Relaxed point defects in HfPt2Si (Pnma)

Each is one defect in a periodic cell, named by the atoms that it adds and removes. Nearby atoms may have rearranged, and its site needn't be the most stable one. Unless it was free, the lattice is the bulk crystal's, which may come from another functional.

One Hf vacancy (Hf15Pt32Si16), relaxed in r2SCAN:
63
Lattice="0 0 10.2988 -7.2911 -6.8141 -5.1494 7.2911 -6.8141 5.1494" pbc="T T T"
Pt -5.999 -6.52 -2.011
Hf -3.956 -8.53 -1.885
Si -4.444 -5.111 -0.74
Pt -2.355 -10.543 -0.562
Pt -2.327 -6.496 -0.547
Pt -2.327 -3.725 -0.547
Pt -4.923 -7.142 0.535
Si -2.837 -8.521 0.702
Hf 0.319 -5.111 0.689
Si 0.794 -8.532 1.851
Hf -3.375 -5.111 1.929
Si 0.794 -1.689 1.851
Pt -1.304 -7.109 2.023
Pt -1.304 -3.112 2.023
Pt -1.361 -9.861 2.072
Si -0.733 -11.925 3.124
Pt 1.292 -10.515 3.139
Pt -5.957 -6.499 3.063
Pt 1.305 -6.496 3.111
Pt 1.305 -3.725 3.111
Hf -3.936 -8.546 3.251
Hf 3.335 -8.505 3.264
Si -0.811 -5.111 3.319
Si 2.843 -5.111 4.404
Hf -0.333 -8.491 4.451
Si -4.636 -5.111 4.547
Hf -0.333 -1.731 4.451
Pt -2.274 -10.553 4.622
Pt -2.379 -6.492 4.592
Pt 4.936 -6.492 4.587
Pt -2.379 -3.729 4.592
Pt 2.369 -9.893 5.684
Pt -4.93 -7.172 5.698
Pt 2.323 -7.125 5.69
Pt 2.323 -3.096 5.69
Hf 0.266 -11.925 5.83
Hf 0.324 -5.111 5.844
Si -2.858 -8.528 5.882
Si 4.454 -8.514 5.852
Si 0.797 -8.507 6.989
Hf -3.34 -5.111 7.023
Hf 3.981 -5.111 7.02
Si 0.797 -1.714 6.989
Pt -1.295 -9.92 7.198
Pt 5.93 -7.174 7.222
Pt -1.311 -7.134 7.173
Pt -1.311 -3.087 7.173
Pt 1.334 -10.536 8.212
Pt 1.319 -6.495 8.273
Pt 1.319 -3.726 8.273
Hf 3.356 -8.489 8.401
Si -0.796 -5.111 8.447
Si -0.684 -11.925 8.638
Hf -0.302 -8.564 9.602
Si 2.887 -5.111 9.562
Hf -0.302 -1.657 9.602
Pt 5.017 -6.482 9.772
Pt 2.361 -9.863 10.848
Pt 2.336 -7.107 10.839
Pt 2.336 -3.114 10.839
Si 4.433 -8.507 11.031
Hf 4.022 -5.111 12.178
Pt 5.996 -7.115 12.347
